Relaxed point defects in Al6C3N2 (R-3m)

Each is one defect in a periodic cell, named by the atoms that it adds and removes. Nearby atoms may have rearranged, and its site needn't be the most stable one. Unless it was free, the lattice is the bulk crystal's, which may come from another functional.

One Al vacancy (Al53C27N18, net moment 1.2 μB), relaxed in r2SCAN:
98
Lattice="9.9697 0 0 -4.9848 -8.634 0 -18.2778 -6.7153 -12.4497" pbc="T T T"
C -11.631 -12.461 -12.434
C -18.399 -12.401 -12.359
C -14.834 -12.401 -12.355
C -13.285 -9.598 -12.437
C -9.978 -9.598 -12.434
C -11.632 -6.855 -12.355
Al -18.155 -14.317 -11.566
Al -15.081 -14.317 -11.562
Al -16.618 -11.655 -11.566
Al -11.628 -14.386 -11.489
Al -14.951 -8.636 -11.492
Al -8.31 -8.639 -11.489
Al -13.275 -11.499 -11.427
Al -9.988 -11.502 -11.428
Al -11.634 -8.656 -11.427
C -16.618 -11.524 -9.592
C -14.954 -8.634 -9.556
C -8.308 -8.636 -9.551
C -6.645 -5.755 -9.551
C -13.284 -5.749 -9.592
C -9.983 -5.748 -9.584
C -13.28 -11.502 -9.493
C -9.982 -11.505 -9.493
C -11.633 -8.65 -9.493
Al -14.954 -12.465 -9.268
Al -8.309 -12.471 -9.263
Al -6.643 -9.611 -9.28
Al -11.637 -6.719 -9.268
Al -8.322 -6.707 -9.291
Al -4.968 -6.71 -9.28
Al -11.632 -12.474 -9.221
Al -13.301 -9.589 -9.213
Al -9.967 -9.591 -9.221
Al -13.296 -11.512 -7.272
Al -9.968 -11.513 -7.278
Al -6.647 -11.516 -7.275
N -6.647 -9.6 -7.251
Al -11.633 -8.632 -7.272
Al -8.3 -8.639 -7.305
Al -4.993 -8.629 -7.268
N -8.314 -6.712 -7.265
N -4.979 -6.712 -7.251
Al -6.638 -5.761 -7.305
Al -3.32 -5.754 -7.275
Al -9.984 -5.748 -7.309
N -14.961 -12.472 -7.241
N -11.631 -12.483 -7.222
N -8.304 -12.474 -7.238
N -13.305 -9.587 -7.216
N -9.959 -9.588 -7.222
N -11.634 -6.709 -7.241
Al -8.311 -6.714 -5.278
Al -9.964 -9.588 -5.181
Al -6.65 -9.591 -5.173
Al -3.327 -9.591 -5.163
N -8.302 -8.624 -5.215
N -4.997 -8.627 -5.209
N -1.657 -8.63 -5.21
Al -4.989 -6.714 -5.173
Al -1.659 -6.714 -5.178
N -6.652 -5.766 -5.215
N -3.325 -5.757 -5.208
N 0.004 -5.758 -5.217
Al -6.649 -3.845 -5.181
Al -3.324 -3.837 -5.179
Al 0 -3.84 -5.178
N -4.985 -2.878 -5.208
N -1.662 -2.876 -5.208
N 1.66 -2.884 -5.21
Al -8.307 -8.633 -3.182
Al -4.991 -8.63 -3.192
Al -1.658 -8.631 -3.196
Al -6.647 -5.758 -3.182
Al -3.324 -5.755 -3.199
Al -0.002 -5.755 -3.184
Al -4.985 -2.878 -3.203
Al -1.663 -2.878 -3.199
Al 1.661 -2.883 -3.196
C 1.659 -6.714 -3.001
C -6.648 -9.595 -2.89
C -3.325 -9.593 -2.93
C 0.001 -9.594 -2.893
C -4.984 -6.713 -2.89
C -1.663 -6.713 -2.894
C -3.324 -3.837 -2.896
C -0.003 -3.837 -2.894
C 3.324 -3.839 -2.893
Al -1.62 -6.681 -0.952
Al -0.009 -3.891 -0.952
Al 3.331 -3.891 -0.951
Al -3.323 -3.837 -0.963
Al 1.661 -0.959 -0.999
Al 5.035 -0.939 -0.951
Al 4.943 -6.681 -0.948
Al 8.257 -0.94 -0.948
C -4.98 -8.637 -0.011
C -1.667 -8.636 -0.018
C 1.661 -2.872 -0.018
